Relaxed structures: amorphous Ge27Se55.5Te17.5

A learned potential made each cell by melting and quenching, and set its density. DFT then relaxed only the atoms.

A cell of the glass (Ge22Se45Te14), relaxed in r2SCAN-D3:
81
Lattice="13.9231 0 0 0 13.9231 0 0 0 13.9231" pbc="T T T"
Te 0.653 6.365 0.209
Te 4.594 13.532 0.21
Te 4.987 3.863 0.504
Te 7.147 12.54 0.556
Se 10.329 4.124 1.061
Ge 11.436 1.997 1.187
Se 13.624 12.378 1.33
Se 13.691 2.422 1.813
Se 10.254 10.746 1.763
Se 6.601 2.665 1.996
Te 4.489 5.935 2.24
Se 5.45 10.046 2.313
Se 8.836 7.324 2.68
Ge 11.695 12.44 2.719
Se 7.527 13.257 3.002
Se 1.066 13.368 2.959
Se 10.784 0.695 3.134
Se 2.781 2.364 3.089
Te 5.006 1.041 3.297
Ge 9.693 9.368 3.616
Se 1.628 9.527 3.653
Ge 3.024 4.556 3.934
Se 0.813 5.597 3.925
Ge 6.531 11.33 4
Ge 3.923 9.801 4.163
Se 11.146 4.245 4.428
Ge 0.769 11.6 4.543
Ge 10.002 6.497 4.565
Se 12.314 11.561 4.842
Se 5 7.831 4.959
Se 11.41 8.356 4.966
Se 8.287 10.303 5.279
Ge 13.414 4.529 5.548
Se 4.633 11.665 5.454
Se 8.026 1.95 5.717
Se 13.85 2.293 6.087
Se 3.863 4.446 6.149
Se 8.48 5.829 6.241
Ge 9.505 3.695 6.254
Ge 3.917 6.734 6.739
Se 1.607 12.113 6.678
Se 1.856 7.776 7.096
Se 3.256 1.366 7.151
Se 12.565 5.81 7.334
Ge 12.632 13.386 7.982
Ge 8.232 1.681 8.116
Ge 1.301 2.347 8.072
Se 5.672 13.281 8.174
Te 13.78 10.967 8.29
Se 10.22 3.013 8.389
Ge 0.697 6.22 8.46
Se 5.389 6.481 8.604
Ge 4.78 1.39 9.006
Te 8.143 13.174 8.984
Se 6.518 3.002 9.142
Se 1.742 4.306 9.383
Se 0.136 0.908 9.618
Se 10.365 7.341 9.554
Se 3.582 9.983 9.564
Te 10.908 10.489 9.671
Se 11.012 13.062 9.899
Ge 2.263 13.402 9.959
Ge 4.959 8.164 10.198
Se 0.224 7.592 10.301
Se 3.452 1.542 10.91
Se 6.964 9.294 10.85
Ge 12.116 6.761 11.164
Se 11.92 4.421 11.279
Ge 8.866 7.973 11.291
Ge 3.469 10.886 11.779
Se 3.862 6.99 11.932
Se 5.337 12.38 11.892
Te 8.928 1.976 11.965
Se 10.098 9.887 12.133
Se 1.589 12.262 12.084
Ge 9.945 4.303 12.617
Se 8.299 6.083 12.632
Te 11.235 0.757 12.843
Te 3.489 8.943 13.534
Te 12.207 7.733 13.557
Te 0.652 3.685 13.731

A cell of the glass (Ge21Se44Te14), relaxed in r2SCAN-D3:
79
Lattice="13.8158 0 0 0 13.8158 0 0 0 13.8158" pbc="T T T"
Ge 3.659 3.828 0.034
Te 9.677 5.29 0.284
Se 1.089 12.351 0.387
Se 8.479 13.342 0.368
Ge 10.859 13.346 0.408
Te 12.574 8.703 0.482
Ge 6.048 6.197 0.915
Se 11.626 1.719 1.024
Se 4.884 12.092 0.952
Te 1.644 2.762 1.312
Se 3.766 5.872 1.296
Ge 13.007 6.312 1.502
Se 6.77 8.367 1.575
Ge 2.015 0.274 1.737
Se 4.378 0.216 2.113
Se 8.049 1.152 2.055
Se 7.122 4.532 2.315
Te 11.214 11.574 2.27
Se 11.119 5.223 2.388
Ge 13.783 11.832 2.442
Se 0.934 6.004 3.125
Te 10.305 1.507 3.171
Se 0.624 9.703 3.352
Se 0.621 13.775 3.635
Ge 7.455 7.922 3.798
Se 9.724 8.578 4.149
Te 6.542 5.64 4.518
Se 8.759 12.343 4.526
Se 3.738 11.5 5.062
Ge 0.145 5.286 5.272
Ge 1.648 10.403 5.349
Se 7.227 2.008 5.355
Se 6.436 9.352 5.393
Te 3.342 1.576 5.457
Ge 8.656 10.194 5.535
Se 13.192 3.06 5.657
Te 6.777 13.386 5.855
Se 12.491 6.89 6.215
Se 2.235 5.063 6.418
Se 9.108 2.83 6.54
Ge 2.796 13.093 6.532
Se 2.298 8.507 6.627
Ge 1.519 2.8 6.748
Te 0.365 12.162 6.752
Ge 0.302 7.8 7.684
Se 9.573 10.21 7.72
Te 8.032 6.403 8.35
Se 5.769 9.961 8.473
Te 11.71 0.341 8.601
Se 4.027 13.126 8.589
Te 5.406 5.768 8.652
Ge 7.891 8.974 8.863
Te 8.456 2.665 8.981
Se 13.037 9.459 8.973
Se 1.137 2.195 9.061
Te 9.095 13.794 9.113
Se 0.964 6.33 9.428
Ge 2.315 0.245 9.912
Se 0.802 12.325 10.449
Ge 13.302 7.763 10.627
Ge 6.121 10.68 10.699
Se 11.732 3.175 10.862
Se 11.12 6.901 10.875
Ge 12.732 13.673 10.946
Ge 5.411 4.901 11.107
Se 8.159 9.545 11.158
Se 6.485 12.963 11.187
Se 6.266 2.686 11.389
Se 3.127 4.601 11.656
Se 4.062 10.373 11.846
Se 3.141 0.73 12.118
Se 13.337 1.884 12.085
Se 11.355 12.201 12.19
Ge 11.59 5.06 12.337
Se 6.706 6.406 12.435
Ge 4.518 12.626 12.484
Se 0.557 8.672 12.56
Se 13.704 5.102 13.363
Se 5.867 2.788 13.707

A cell of the glass (Ge22Se45Te14), relaxed in r2SCAN-D3:
81
Lattice="13.9231 0 0 0 13.9231 0 0 0 13.9231" pbc="T T T"
Se 9.623 13.038 0.011
Se 6.215 3.409 0.066
Ge 12.375 3.491 0.259
Ge 11.902 12.664 0.557
Ge 2.174 4.353 0.694
Ge 10.457 9.051 1.066
Se 2.768 2.137 1.329
Se 11.548 6.964 1.518
Se 0.013 4.603 1.65
Se 10.998 2.304 1.811
Te 8.598 4.574 1.798
Se 3.519 5.847 2.019
Ge 2.391 7.975 1.966
Te 12.351 10.559 1.991
Se 8.366 9.353 2.116
Ge 3.581 11.749 2.101
Te 12.852 0.582 2.163
Se 5.789 12.622 2.216
Se 4.205 9.452 2.437
Se 10.241 6.057 3.187
Se 5.928 2.289 3.492
Se 0.638 7.906 3.597
Se 1.997 12.744 3.568
Ge 7.875 3.549 4.097
Ge 6.046 13.92 4.162
Se 8.25 13.277 4.616
Te 1.047 4.301 5.051
Se 9.835 2.729 5.196
Se 6.939 5.384 5.283
Ge 0.987 9.254 5.527
Se 13.239 10.972 5.635
Se 9.791 8.246 5.741
Ge 2.867 12.298 5.725
Se 2.903 2.789 5.872
Se 3.167 9.994 6.167
Se 4.881 13.469 6.201
Ge 8.76 0.933 6.295
Se 3.935 6.79 6.645
Ge 1.73 6.077 6.782
Te 10.743 6.189 6.884
Ge 8.262 5.457 7.235
Se 0.136 7.774 7.195
Se 7.39 10.894 7.3
Se 6.898 1.899 7.496
Se 1.564 13.225 7.531
Se 10.423 13.699 7.54
Ge 8.785 9.032 7.728
Se 13.877 11.516 7.808
Te 13.544 1.679 8.084
Ge 2.054 2.701 8.084
Se 7.427 7.259 8.621
Ge 9.081 11.981 8.568
Se 8.064 3.541 8.664
Se 1.734 4.954 8.946
Ge 4.202 5.977 9.005
Se 12.262 3.675 9.092
Se 10.444 10.104 9.081
Se 3.71 1.638 9.415
Te 2.946 8.178 10.164
Se 4.18 12.146 10.296
Se 7.943 12.697 10.498
Se 11.905 13.099 10.588
Te 5.271 10.109 11.039
Te 1.813 1.372 11.187
Se 9.42 1.983 11.307
Ge 11.572 2.994 11.265
Ge 9.82 13.601 11.638
Te 6.635 5.22 12.131
Se 2.311 4.719 12.309
Te 12.958 11.604 12.35
Ge 3.017 7.06 12.543
Se 11.358 4.949 12.598
Te 5.887 1.272 12.662
Se 12.998 1.703 12.706
Se 9.834 9.246 12.704
Se 6.373 11.236 13.22
Ge 3.347 0.914 13.289
Te 5.705 7.488 13.32
Ge 7.69 9.358 13.741
Te 2.559 12.364 13.72
Se 1.368 8.375 13.805

A cell of the glass (Ge22Se45Te14), relaxed in r2SCAN-D3:
81
Lattice="13.9231 0 0 0 13.9231 0 0 0 13.9231" pbc="T T T"
Se 2.185 1.197 0.019
Te 6.363 12.163 0.09
Ge 2.196 8.524 0.272
Te 6.242 4.314 0.413
Te 9.241 9.406 0.444
Se 11.642 8.098 0.452
Ge 2.057 3.743 0.56
Se 10.034 13.503 0.73
Ge 5.813 0.943 0.818
Te 8.094 2.294 0.78
Se 3.564 6.684 1.086
Ge 13.564 12.401 1.498
Se 13.153 0.701 1.995
Ge 10.115 11.49 2
Se 5.297 7.881 2.134
Se 1.334 9.43 2.287
Se 1.795 11.713 2.279
Ge 11.055 7.012 2.538
Se 11.87 4.782 2.644
Se 12.207 10.958 2.837
Se 8.671 7.096 2.865
Te 1.163 3.443 3.149
Te 6.266 0.346 3.595
Se 5.278 3.619 3.63
Se 6.721 11.65 3.855
Se 3.726 0.067 3.951
Se 9.016 11.536 4.109
Ge 3.249 2.404 4.154
Ge 4.562 8.03 4.411
Se 11.65 8.131 4.584
Se 3.783 10.217 4.719
Te 9.499 1.354 4.896
Ge 11.738 4.363 5.028
Se 2.9 6.456 4.963
Ge 9.506 7.285 5.114
Se 11.868 2.034 5.45
Ge 4.429 4.738 5.599
Se 9.622 5.028 5.882
Se 13.665 5.086 6.219
Ge 5.958 7.758 6.438
Se 12.64 12.27 6.357
Se 3.231 2.934 6.502
Te 8.28 8.815 6.774
Ge 3.083 9.942 6.949
Se 6.179 5.453 6.982
Te 8.122 2.101 7.168
Se 0.944 8.988 7.22
Se 2.571 12.16 7.547
Ge 0.331 11.259 7.695
Se 6.787 0.061 7.807
Se 11.838 7.758 8.21
Se 4.673 8.712 8.202
Ge 12.748 5.565 8.366
Ge 11.596 13.149 8.48
Se 9.771 11.392 8.807
Te 9.12 5.453 9.213
Se 11.219 3.983 9.301
Ge 8.02 12.776 9.434
Se 0.708 5.907 9.754
Se 13.271 11.729 9.787
Te 1.874 0.547 9.879
Se 13.734 2.052 10.129
Se 6.21 11.361 10.072
Se 11.477 8.022 10.517
Se 8.746 0.318 11.206
Ge 0.735 4.016 11.192
Se 3.112 3.972 11.334
Se 5.429 1.101 11.534
Te 13.466 9.288 11.482
Te 8.496 6.257 11.709
Ge 5.118 12.649 11.721
Ge 3.147 1.67 11.822
Se 6.387 4.809 11.863
Te 2.666 11.85 11.915
Se 9.648 10.557 12.077
Se 3.687 9.541 12.693
Ge 8.728 12.599 12.892
Se 13.403 12.246 13.124
Se 0.369 7.36 13.168
Ge 13.462 0.908 13.417
Se 13.71 4.08 13.367

A cell of the glass (Ge21Se43Te14), relaxed in r2SCAN-D3:
78
Lattice="13.756 0 0 0 13.756 0 0 0 13.756" pbc="T T T"
Se 11.905 0.378 0.063
Se 10.471 4.107 0.584
Se 10.352 9.039 0.603
Ge 1.266 11.183 0.592
Te 2.293 7.416 0.821
Se 8.687 7.402 0.841
Ge 12.436 5.416 0.879
Ge 4.264 1.521 1.218
Se 0.209 3.628 1.227
Ge 11.894 2.333 1.356
Se 4.406 3.917 1.388
Se 8.05 2.497 1.676
Se 3.388 11.8 1.712
Te 6.576 0.46 1.909
Se 6.737 10.282 2.347
Ge 11.385 8.588 2.692
Se 12.712 6.625 2.908
Ge 7.853 8.258 2.897
Se 2.622 1.276 2.971
Se 12.791 10.481 2.989
Se 11.415 1.594 3.546
Ge 3.497 3.427 3.518
Se 6.325 6.585 3.637
Ge 9.202 2.499 3.842
Se 3.413 8.906 3.932
Ge 3.264 11.287 4.015
Se 2.072 5.116 4.364
Se 9.682 8.665 4.369
Ge 6.824 11.221 4.53
Te 9.377 4.847 4.789
Se 8.889 12.347 4.808
Se 4.966 12.604 5.012
Se 1.346 12.087 5.149
Ge 5.23 8.004 5.217
Ge 13.648 10.2 5.191
Se 5.102 3.383 5.279
Te 8.165 0.912 5.62
Se 1.046 8.186 5.873
Ge 3.516 4.871 6.245
Se 6.772 9.496 6.194
Se 11.899 10.709 6.683
Te 11.405 3.563 6.813
Se 4.485 6.84 7.15
Te 13.228 7.166 7.617
Se 9.177 7.08 7.674
Se 2.19 3.847 7.901
Ge 9.737 4.822 8.304
Te 7.503 3.419 8.47
Ge 12.9 9.545 8.523
Se 7.161 12.756 8.467
Se 1.324 10.611 8.628
Se 10.76 0.044 8.743
Te 12.051 2.165 9.281
Se 3.623 13.36 9.351
Se 5.055 9.751 9.55
Ge 10.018 7.569 9.835
Ge 8.709 0.109 9.955
Te 3.761 4.004 9.952
Ge 5.534 12.103 10.083
Se 11.394 9.508 10.327
Ge 1.894 12.099 10.346
Se 10.771 5.381 10.41
Se 2.018 7.608 10.437
Se 6.754 6.661 10.56
Se 7.944 2.265 10.683
Se 8.187 8.453 11.083
Se 0.15 13.458 11.167
Ge 3.706 9.001 11.315
Te 1.908 3.818 11.914
Se 8.847 12.458 11.864
Se 2.94 11.079 12.3
Ge 1.377 6.336 12.355
Te 6.385 12.801 12.483
Te 6.077 5.6 12.738
Se 12.852 6.895 12.798
Se 3.642 0.735 12.871
Te 0.859 0.235 13.591
Te 4.807 7.974 13.672

A cell of the glass (Ge22Se45Te14), relaxed in r2SCAN-D3:
81
Lattice="13.9231 0 0 0 13.9231 0 0 0 13.9231" pbc="T T T"
Te 1.171 4.964 0.05
Se 9.177 12.671 0.129
Te 0.217 8.77 0.17
Se 3.531 9.4 0.32
Te 5.958 8.521 0.388
Se 10.558 1.747 0.522
Se 6.692 1.77 0.613
Ge 10.525 4.125 0.876
Te 11.652 9.704 0.908
Ge 1.966 2.651 1
Ge 4.577 1.012 1.27
Se 1.31 12.06 1.591
Se 12.434 5.308 1.835
Se 8.619 5.032 1.989
Se 13.899 1.983 2.166
Se 5.072 12.907 2.41
Ge 3.074 8.535 2.483
Se 3.716 2.784 2.576
Se 0.77 7.906 2.553
Se 4.41 6.585 2.706
Te 8.719 12.974 2.845
Te 8.601 10.195 2.935
Ge 0.447 13.764 3.049
Ge 3.029 12.105 3.25
Te 12.742 10.608 3.42
Se 12.116 13.13 3.449
Se 10.037 2.161 3.931
Se 11.755 5.817 4.011
Ge 8.647 4.059 4.179
Se 6.409 3.251 4.349
Se 3.614 10.034 4.256
Se 3.331 5.64 4.667
Te 10.487 9.643 4.811
Se 1.963 13.483 4.889
Te 13.238 4.012 5.211
Te 6.982 7.18 5.214
Ge 5.486 5.081 5.569
Se 8.663 13.005 5.711
Ge 9.939 0.961 6.024
Te 9.013 5.682 6.234
Se 5.578 0.661 6.377
Te 0.239 10.648 6.515
Se 2.322 2.768 6.72
Se 12.219 0.593 6.775
Se 12.916 8.554 7.28
Ge 4.5 2.306 7.69
Se 9.33 2.402 7.873
Se 5.521 4.445 7.869
Te 12.826 4.528 7.878
Se 8.957 8.882 8.124
Ge 1.597 4.277 8.377
Te 2.39 6.751 8.397
Se 3.613 11.631 8.36
Ge 5.256 13.289 8.365
Ge 11.593 2.089 8.498
Ge 11.211 9.406 8.716
Ge 13.632 11.831 8.877
Se 7.299 12.19 8.862
Se 0.707 13.916 8.916
Se 11.268 11.722 9.029
Se 4.61 1.205 9.782
Se 4.907 9.384 10.448
Ge 2.403 12.613 10.358
Se 1.93 3.286 10.484
Ge 8.973 8.438 10.477
Se 0.824 10.605 10.504
Se 1.217 7.06 10.622
Se 11.309 8.047 10.684
Se 12.139 1.621 10.761
Ge 6.57 11.113 10.847
Se 8.323 1.307 11.206
Se 7.742 6.572 11.156
Ge 2.373 5.283 11.712
Se 4.725 5.43 11.66
Se 8.571 10.326 11.845
Ge 5.717 7.613 11.856
Ge 10.255 2.323 12.15
Se 5.592 12.718 12.327
Se 10.394 4.698 12.496
Ge 7.503 0.062 13.08
Se 2.9 1.022 13.471
